Relaxed structures from a DFT study of CH3 adsorbed on fluorinated α-Al2O3(0001), with 15.3 bridging F per nm²

They can include metastable forms and reference structures, such as a clean host or a free molecule. Learned potentials proposed many of the starting structures, and made any amorphous part.

A slab (Al42CF42H3O42, net moment 1 μB), relaxed in r2SCAN+rVV10 with the first 28 atoms held:
130
Lattice="12.5758 0 0 -6.2879 10.891 0 0 0 23" pbc="T T F"
F 10.91 0.639 5
F 1.387 1.123 5.001
F 3.873 1.349 5.001
F 6.419 2.195 5.001
F 9.472 2.679 5
F -0.618 2.905 5
F 1.928 3.751 5
F 4.981 4.235 5
F 7.466 4.461 5
F -2.563 5.307 5
F 0.489 5.791 5
F 2.975 6.017 5
F 5.521 6.863 5
F -4.002 7.347 5
F -1.516 7.573 5
F 1.03 8.419 5.001
F 4.082 8.903 5
F 6.568 9.129 5
F -3.462 9.975 5
F -0.409 10.459 5
F 2.077 10.684 5
Al 5.391 1.038 5.824
Al 0.899 2.593 5.824
Al 8.984 4.149 5.824
Al 4.492 5.705 5.824
Al 0.001 7.261 5.824
Al -4.49 8.817 5.824
Al 3.594 10.373 5.824
Al 2.696 0.519 6.153
Al 10.78 2.074 6.152
Al 6.289 3.631 6.152
Al 1.797 5.186 6.152
Al -2.694 6.742 6.152
Al 5.391 8.299 6.152
Al 0.899 9.854 6.152
O 4.28 0.076 7.066
O 6.779 0.556 7.066
O 9.605 0.924 7.066
O -0.211 1.632 7.066
O 2.287 2.112 7.066
O 5.114 2.48 7.066
O 7.873 3.188 7.066
O 10.371 3.668 7.065
O 0.622 4.036 7.065
O 3.382 4.744 7.065
O 5.88 5.224 7.066
O 8.707 5.592 7.065
O -1.11 6.3 7.066
O 1.389 6.779 7.065
O 4.215 7.147 7.065
O 6.975 7.856 7.065
O -3.103 8.335 7.065
O -0.276 8.703 7.066
O 2.483 9.412 7.065
O 4.982 9.892 7.066
O -4.768 10.259 7.066
Al 0.001 0 7.883
Al 8.086 1.556 7.881
Al 3.594 3.112 7.88
Al -0.897 4.668 7.88
Al 7.187 6.224 7.88
Al 2.696 7.78 7.88
Al -1.796 9.335 7.88
Al 5.391 1.037 8.425
Al 0.898 2.593 8.425
Al 8.984 4.149 8.425
Al 4.492 5.705 8.425
Al 0.001 7.261 8.425
Al -4.491 8.817 8.425
Al 3.594 10.373 8.425
O 8.362 0.113 9.241
O 11.189 0.482 9.242
O 1.112 0.961 9.241
O 3.871 1.669 9.24
O 6.698 2.038 9.242
O 9.197 2.517 9.242
O -0.622 3.225 9.241
O 2.206 3.594 9.241
O 4.706 4.073 9.241
O 7.463 4.78 9.241
O -2.286 5.15 9.241
O 0.214 5.629 9.241
O 2.971 6.335 9.241
O 5.799 6.706 9.241
O 8.299 7.185 9.241
O -1.519 7.892 9.242
O 1.307 8.262 9.241
O 3.806 8.739 9.239
O 6.566 9.447 9.241
O -3.182 9.818 9.239
O -0.683 10.296 9.241
Al 2.697 0.519 10.158
Al 10.781 2.074 10.163
Al 6.289 3.63 10.162
Al 1.797 5.186 10.162
Al -2.694 6.743 10.162
Al 5.389 8.298 10.16
Al 0.9 9.854 10.162
Al 8.086 1.556 10.476
Al 3.594 3.112 10.475
Al -0.898 4.668 10.475
Al 7.187 6.224 10.475
Al 2.696 7.779 10.475
Al -1.795 9.336 10.475
Al -6.288 10.89 10.481
F 7.057 0.401 11.31
F 9.601 1.243 11.31
F -0.482 1.471 11.31
F 2.565 1.956 11.31
F 5.108 2.798 11.31
F 7.599 3.024 11.31
F -1.926 3.513 11.31
F 0.617 4.354 11.31
F 3.107 4.579 11.311
F 6.159 5.069 11.31
F 8.701 5.912 11.311
F -1.384 6.136 11.31
F 1.667 6.624 11.31
F 4.21 7.463 11.308
F 6.701 7.692 11.312
F -2.825 8.182 11.311
F -0.281 9.022 11.31
F 2.21 9.247 11.31
F 5.251 9.734 11.303
F -4.766 10.572 11.302
F -2.28 10.805 11.308
H 7.062 9.407 13.731
H 0.879 0.345 14.093
C -5.912 10.288 14.211
H 5.774 10.218 14.815

A slab (Al42CF42H3O42, net moment 1 μB), relaxed in r2SCAN+rVV10 with the first 28 atoms held:
130
Lattice="12.5758 0 0 -6.2879 10.891 0 0 0 23" pbc="T T F"
F 10.91 0.639 5
F 1.387 1.123 5.001
F 3.873 1.349 5.001
F 6.419 2.195 5.001
F 9.472 2.679 5
F -0.618 2.905 5
F 1.928 3.751 5
F 4.981 4.235 5
F 7.466 4.461 5
F -2.563 5.307 5
F 0.489 5.791 5
F 2.975 6.017 5
F 5.521 6.863 5
F -4.002 7.347 5
F -1.516 7.573 5
F 1.03 8.419 5.001
F 4.082 8.903 5
F 6.568 9.129 5
F -3.462 9.975 5
F -0.409 10.459 5
F 2.077 10.684 5
Al 5.391 1.038 5.824
Al 0.899 2.593 5.824
Al 8.984 4.149 5.824
Al 4.492 5.705 5.824
Al 0.001 7.261 5.824
Al -4.49 8.817 5.824
Al 3.594 10.373 5.824
Al 2.696 0.519 6.153
Al 10.78 2.075 6.152
Al 6.289 3.631 6.153
Al 1.797 5.186 6.152
Al -2.694 6.742 6.152
Al 5.391 8.298 6.152
Al 0.899 9.854 6.152
O 4.28 0.076 7.066
O 6.778 0.556 7.066
O 9.605 0.924 7.066
O -0.212 1.632 7.066
O 2.287 2.112 7.066
O 5.113 2.48 7.066
O 7.873 3.188 7.066
O 10.371 3.668 7.066
O 0.622 4.036 7.066
O 3.382 4.744 7.065
O 5.88 5.224 7.066
O 8.707 5.592 7.066
O -1.11 6.3 7.066
O 1.389 6.78 7.066
O 4.215 7.147 7.066
O 6.975 7.856 7.066
O -3.103 8.336 7.066
O -0.276 8.704 7.066
O 2.483 9.412 7.066
O 4.982 9.891 7.065
O -4.768 10.259 7.066
Al 0.001 0 7.881
Al 8.085 1.556 7.881
Al 3.594 3.112 7.88
Al -0.897 4.668 7.881
Al 7.187 6.224 7.881
Al 2.696 7.779 7.881
Al -1.796 9.335 7.881
Al 5.39 1.038 8.426
Al 0.899 2.593 8.425
Al 8.984 4.15 8.425
Al 4.493 5.705 8.425
Al 0.001 7.261 8.426
Al -4.49 8.817 8.426
Al 3.594 10.372 8.425
O 8.362 0.113 9.242
O 11.188 0.482 9.24
O 1.113 0.961 9.242
O 3.87 1.669 9.242
O 6.697 2.038 9.242
O 9.197 2.517 9.241
O -0.621 3.225 9.241
O 2.207 3.594 9.241
O 4.706 4.073 9.241
O 7.464 4.78 9.242
O -2.285 5.15 9.242
O 0.214 5.629 9.241
O 2.972 6.336 9.241
O 5.799 6.706 9.242
O 8.299 7.185 9.242
O -1.519 7.892 9.242
O 1.308 8.262 9.242
O 3.807 8.74 9.242
O 6.565 9.448 9.242
O -3.184 9.818 9.242
O -0.684 10.296 9.242
Al 2.695 0.519 10.162
Al 10.78 2.075 10.16
Al 6.289 3.631 10.163
Al 1.798 5.187 10.162
Al -2.694 6.742 10.163
Al 5.39 8.298 10.163
Al 0.899 9.854 10.163
Al 0.001 -0.001 10.476
Al 8.086 1.556 10.476
Al 3.595 3.113 10.475
Al -0.897 4.668 10.478
Al 7.187 6.224 10.476
Al 2.696 7.779 10.476
Al -1.796 9.336 10.476
F 7.057 0.401 11.311
F 9.601 1.243 11.31
F -0.485 1.47 11.306
F 2.564 1.959 11.312
F 5.109 2.799 11.31
F 7.6 3.024 11.311
F -1.927 3.512 11.31
F 0.62 4.352 11.306
F 3.108 4.58 11.31
F 6.159 5.069 11.31
F 8.702 5.91 11.311
F -1.383 6.136 11.311
F 1.667 6.624 11.31
F 4.21 7.466 11.31
F 6.701 7.692 11.31
F -2.825 8.181 11.31
F -0.281 9.022 11.311
F 2.21 9.248 11.31
F 5.259 9.736 11.31
F -4.773 10.58 11.311
F -2.282 10.805 11.31
H 0.965 2.583 13.486
H -0.856 2.719 13.873
C 0.173 2.757 14.197
H 0.406 2.972 15.228

A slab (Al42CF42H3O42, net moment 1 μB), relaxed in r2SCAN+rVV10 with the first 28 atoms held:
130
Lattice="12.5758 0 0 -6.2879 10.891 0 0 0 23" pbc="T T F"
F 10.91 0.639 5
F 1.387 1.123 5.001
F 3.873 1.349 5.001
F 6.419 2.195 5.001
F 9.472 2.679 5
F -0.618 2.905 5
F 1.928 3.751 5
F 4.981 4.235 5
F 7.466 4.461 5
F -2.563 5.307 5
F 0.489 5.791 5
F 2.975 6.017 5
F 5.521 6.863 5
F -4.002 7.347 5
F -1.516 7.573 5
F 1.03 8.419 5.001
F 4.082 8.903 5
F 6.568 9.129 5
F -3.462 9.975 5
F -0.409 10.459 5
F 2.077 10.684 5
Al 5.391 1.038 5.824
Al 0.899 2.593 5.824
Al 8.984 4.149 5.824
Al 4.492 5.705 5.824
Al 0.001 7.261 5.824
Al -4.49 8.817 5.824
Al 3.594 10.373 5.824
Al 2.696 0.519 6.153
Al 10.78 2.075 6.152
Al 6.289 3.631 6.153
Al 1.797 5.186 6.152
Al -2.694 6.742 6.152
Al 5.391 8.298 6.152
Al 0.899 9.854 6.152
O 4.28 0.076 7.066
O 6.778 0.556 7.066
O 9.605 0.924 7.066
O -0.211 1.632 7.066
O 2.287 2.112 7.066
O 5.113 2.48 7.066
O 7.873 3.188 7.066
O 10.371 3.668 7.065
O 0.622 4.036 7.066
O 3.381 4.744 7.066
O 5.88 5.224 7.066
O 8.706 5.592 7.066
O -1.11 6.3 7.065
O 1.389 6.78 7.066
O 4.215 7.148 7.065
O 6.975 7.856 7.066
O -3.103 8.336 7.065
O -0.276 8.704 7.066
O 2.483 9.412 7.066
O 4.982 9.892 7.065
O -4.767 10.259 7.066
Al 0.001 0 7.88
Al 8.085 1.556 7.881
Al 3.594 3.112 7.881
Al -0.897 4.668 7.88
Al 7.187 6.224 7.881
Al 2.696 7.78 7.881
Al -1.795 9.335 7.88
Al 5.391 1.038 8.426
Al 0.899 2.593 8.426
Al 8.983 4.149 8.425
Al 4.492 5.705 8.426
Al 0.002 7.261 8.425
Al -4.491 8.817 8.425
Al 3.594 10.373 8.425
O 8.362 0.113 9.242
O 11.188 0.483 9.241
O 1.113 0.961 9.242
O 3.87 1.668 9.242
O 6.697 2.039 9.242
O 9.197 2.517 9.242
O -0.621 3.224 9.242
O 2.206 3.594 9.242
O 4.705 4.073 9.242
O 7.463 4.781 9.242
O -2.285 5.15 9.241
O 0.214 5.629 9.242
O 2.972 6.336 9.242
O 5.799 6.706 9.241
O 8.299 7.185 9.241
O -1.519 7.892 9.24
O 1.308 8.262 9.242
O 3.807 8.741 9.241
O 6.565 9.449 9.241
O -3.184 9.818 9.242
O -0.684 10.297 9.242
Al 2.696 0.519 10.162
Al 10.78 2.075 10.163
Al 6.289 3.631 10.163
Al 1.798 5.186 10.163
Al -2.694 6.742 10.159
Al 5.39 8.298 10.161
Al 0.9 9.854 10.163
Al 0 0.001 10.475
Al 8.085 1.556 10.476
Al 3.594 3.112 10.476
Al -0.897 4.668 10.476
Al 7.187 6.224 10.478
Al 2.696 7.779 10.476
Al -1.795 9.336 10.476
F 7.057 0.401 11.31
F 9.6 1.243 11.31
F -0.485 1.469 11.31
F 2.565 1.956 11.31
F 5.109 2.798 11.31
F 7.6 3.025 11.311
F -1.926 3.514 11.31
F 0.617 4.355 11.311
F 3.108 4.58 11.311
F 6.158 5.069 11.311
F 8.704 5.909 11.309
F -1.384 6.136 11.31
F 1.667 6.625 11.31
F 4.211 7.466 11.31
F 6.702 7.696 11.306
F -2.825 8.18 11.306
F -0.281 9.021 11.31
F 2.21 9.248 11.31
F 5.26 9.737 11.31
F -4.774 10.576 11.312
F -2.283 10.803 11.311
H -4.496 8.686 13.537
H -3.518 7.137 13.892
C -4.199 7.906 14.22
H 8.001 7.898 15.231

A slab (Al42CF42H3O42, net moment 1 μB), relaxed in r2SCAN+rVV10 with the first 28 atoms held:
130
Lattice="12.5758 0 0 -6.2879 10.891 0 0 0 23" pbc="T T F"
F 10.91 0.639 5
F 1.387 1.123 5.001
F 3.873 1.349 5.001
F 6.419 2.195 5.001
F 9.472 2.679 5
F -0.618 2.905 5
F 1.928 3.751 5
F 4.981 4.235 5
F 7.466 4.461 5
F -2.563 5.307 5
F 0.489 5.791 5
F 2.975 6.017 5
F 5.521 6.863 5
F -4.002 7.347 5
F -1.516 7.573 5
F 1.03 8.419 5.001
F 4.082 8.903 5
F 6.568 9.129 5
F -3.462 9.975 5
F -0.409 10.459 5
F 2.077 10.684 5
Al 5.391 1.038 5.824
Al 0.899 2.593 5.824
Al 8.984 4.149 5.824
Al 4.492 5.705 5.824
Al 0.001 7.261 5.824
Al -4.49 8.817 5.824
Al 3.594 10.373 5.824
Al 2.696 0.519 6.153
Al 10.78 2.075 6.152
Al 6.289 3.631 6.153
Al 1.797 5.186 6.152
Al -2.694 6.742 6.152
Al 5.391 8.298 6.152
Al 0.899 9.854 6.152
O 4.28 0.076 7.066
O 6.778 0.556 7.066
O 9.605 0.924 7.066
O -0.212 1.632 7.066
O 2.287 2.112 7.066
O 5.113 2.48 7.066
O 7.873 3.188 7.066
O 10.371 3.668 7.066
O 0.622 4.036 7.066
O 3.381 4.744 7.066
O 5.88 5.224 7.066
O 8.707 5.592 7.065
O -1.11 6.3 7.066
O 1.389 6.78 7.066
O 4.215 7.148 7.065
O 6.975 7.856 7.066
O -3.103 8.336 7.066
O -0.276 8.704 7.066
O 2.483 9.412 7.066
O 4.982 9.891 7.066
O -4.768 10.259 7.066
Al 0.001 0 7.881
Al 8.085 1.556 7.881
Al 3.594 3.112 7.881
Al -0.897 4.668 7.881
Al 7.187 6.224 7.881
Al 2.696 7.779 7.88
Al -1.796 9.335 7.881
Al 5.39 1.037 8.425
Al 0.899 2.593 8.426
Al 8.984 4.149 8.425
Al 4.492 5.705 8.425
Al 0.001 7.261 8.425
Al -4.49 8.817 8.426
Al 3.594 10.373 8.426
O 8.362 0.113 9.242
O 11.188 0.483 9.242
O 1.113 0.961 9.242
O 3.87 1.669 9.242
O 6.697 2.038 9.241
O 9.197 2.517 9.242
O -0.621 3.225 9.242
O 2.206 3.594 9.242
O 4.706 4.073 9.241
O 7.464 4.781 9.24
O -2.285 5.15 9.241
O 0.215 5.629 9.242
O 2.972 6.337 9.241
O 5.799 6.707 9.241
O 8.299 7.185 9.242
O -1.519 7.892 9.242
O 1.307 8.262 9.241
O 3.808 8.74 9.242
O 6.565 9.448 9.242
O -3.184 9.818 9.242
O -0.684 10.297 9.242
Al 2.696 0.519 10.163
Al 10.78 2.075 10.163
Al 6.289 3.631 10.16
Al 1.797 5.187 10.162
Al -2.694 6.742 10.163
Al 5.391 8.298 10.162
Al 0.899 9.855 10.163
Al 0.001 0 10.476
Al 8.085 1.556 10.476
Al 3.594 3.112 10.477
Al -0.897 4.668 10.476
Al 7.188 6.224 10.476
Al 2.694 7.78 10.474
Al -1.796 9.335 10.476
F 7.056 0.402 11.311
F 9.6 1.243 11.311
F -0.485 1.468 11.311
F 2.565 1.957 11.311
F 5.109 2.8 11.311
F 7.599 3.025 11.31
F -1.926 3.513 11.31
F 0.618 4.355 11.31
F 3.109 4.583 11.308
F 6.157 5.068 11.305
F 8.702 5.91 11.31
F -1.383 6.136 11.31
F 1.668 6.625 11.311
F 4.209 7.465 11.312
F 6.7 7.692 11.311
F -2.825 8.18 11.31
F -0.281 9.022 11.31
F 2.21 9.248 11.31
F 5.259 9.736 11.31
F -4.773 10.578 11.31
F -2.281 10.804 11.311
H 4.478 5.878 13.463
H 5.331 4.279 13.909
C 4.845 5.194 14.212
H 4.723 5.42 15.259

A slab (Al42CF42H3O42, net moment 1 μB), relaxed in r2SCAN+rVV10 with the first 28 atoms held:
130
Lattice="12.5758 0 0 -6.2879 10.891 0 0 0 23" pbc="T T F"
F 10.91 0.639 5
F 1.387 1.123 5.001
F 3.873 1.349 5.001
F 6.419 2.195 5.001
F 9.472 2.679 5
F -0.618 2.905 5
F 1.928 3.751 5
F 4.981 4.235 5
F 7.466 4.461 5
F -2.563 5.307 5
F 0.489 5.791 5
F 2.975 6.017 5
F 5.521 6.863 5
F -4.002 7.347 5
F -1.516 7.573 5
F 1.03 8.419 5.001
F 4.082 8.903 5
F 6.568 9.129 5
F -3.462 9.975 5
F -0.409 10.459 5
F 2.077 10.684 5
Al 5.391 1.038 5.824
Al 0.899 2.593 5.824
Al 8.984 4.149 5.824
Al 4.492 5.705 5.824
Al 0.001 7.261 5.824
Al -4.49 8.817 5.824
Al 3.594 10.373 5.824
Al 2.696 0.519 6.153
Al 10.78 2.075 6.152
Al 6.289 3.631 6.153
Al 1.797 5.186 6.152
Al -2.694 6.742 6.152
Al 5.391 8.298 6.152
Al 0.899 9.854 6.152
O 4.28 0.076 7.066
O 6.778 0.556 7.066
O 9.605 0.924 7.066
O -0.212 1.632 7.066
O 2.287 2.112 7.066
O 5.113 2.48 7.066
O 7.873 3.188 7.066
O 10.371 3.667 7.065
O 0.622 4.036 7.066
O 3.381 4.744 7.065
O 5.88 5.224 7.066
O 8.706 5.592 7.066
O -1.109 6.3 7.065
O 1.389 6.78 7.066
O 4.215 7.148 7.066
O 6.975 7.856 7.066
O -3.103 8.335 7.066
O -0.276 8.703 7.066
O 2.483 9.412 7.066
O 4.981 9.892 7.066
O -4.767 10.259 7.066
Al 0.001 0 7.88
Al 8.085 1.556 7.881
Al 3.594 3.112 7.88
Al -0.898 4.668 7.88
Al 7.187 6.224 7.885
Al 2.696 7.78 7.88
Al -1.796 9.335 7.881
Al 5.39 1.037 8.425
Al 0.899 2.593 8.425
Al 8.983 4.15 8.426
Al 4.493 5.705 8.426
Al 0.002 7.261 8.425
Al -4.491 8.816 8.426
Al 3.594 10.373 8.425
O 8.362 0.113 9.242
O 11.188 0.483 9.242
O 1.113 0.961 9.242
O 3.87 1.668 9.242
O 6.697 2.038 9.241
O 9.197 2.518 9.242
O -0.621 3.224 9.242
O 2.206 3.594 9.242
O 4.704 4.072 9.24
O 7.463 4.78 9.242
O -2.284 5.15 9.239
O 0.216 5.629 9.241
O 2.973 6.336 9.242
O 5.799 6.706 9.242
O 8.299 7.185 9.242
O -1.519 7.892 9.241
O 1.308 8.262 9.242
O 3.807 8.741 9.241
O 6.564 9.45 9.24
O -3.184 9.817 9.242
O -0.684 10.296 9.242
Al 2.695 0.518 10.163
Al 10.78 2.075 10.162
Al 6.288 3.63 10.16
Al 1.798 5.186 10.162
Al -2.693 6.742 10.16
Al 5.391 8.299 10.16
Al 0.899 9.854 10.163
Al 0 0.001 10.475
Al 8.085 1.557 10.476
Al 3.594 3.111 10.475
Al -0.896 4.668 10.475
Al 7.187 6.224 10.486
Al 2.696 7.78 10.476
Al -1.796 9.335 10.476
F 7.057 0.401 11.311
F 9.599 1.244 11.311
F -0.485 1.469 11.311
F 2.565 1.956 11.311
F 5.108 2.796 11.309
F 7.598 3.025 11.311
F -1.926 3.514 11.31
F 0.618 4.354 11.311
F 3.109 4.58 11.31
F 6.149 5.066 11.303
F 8.709 5.903 11.303
F -1.381 6.137 11.309
F 1.669 6.624 11.311
F 4.211 7.467 11.311
F 6.704 7.701 11.304
F -2.824 8.179 11.311
F -0.281 9.022 11.311
F 2.21 9.248 11.311
F 5.258 9.738 11.309
F -4.774 10.578 11.311
F -2.283 10.802 11.311
H 7.565 5.188 14.1
C 7.2 6.203 14.114
H 6.139 6.395 14.127
H 7.897 7.027 14.117
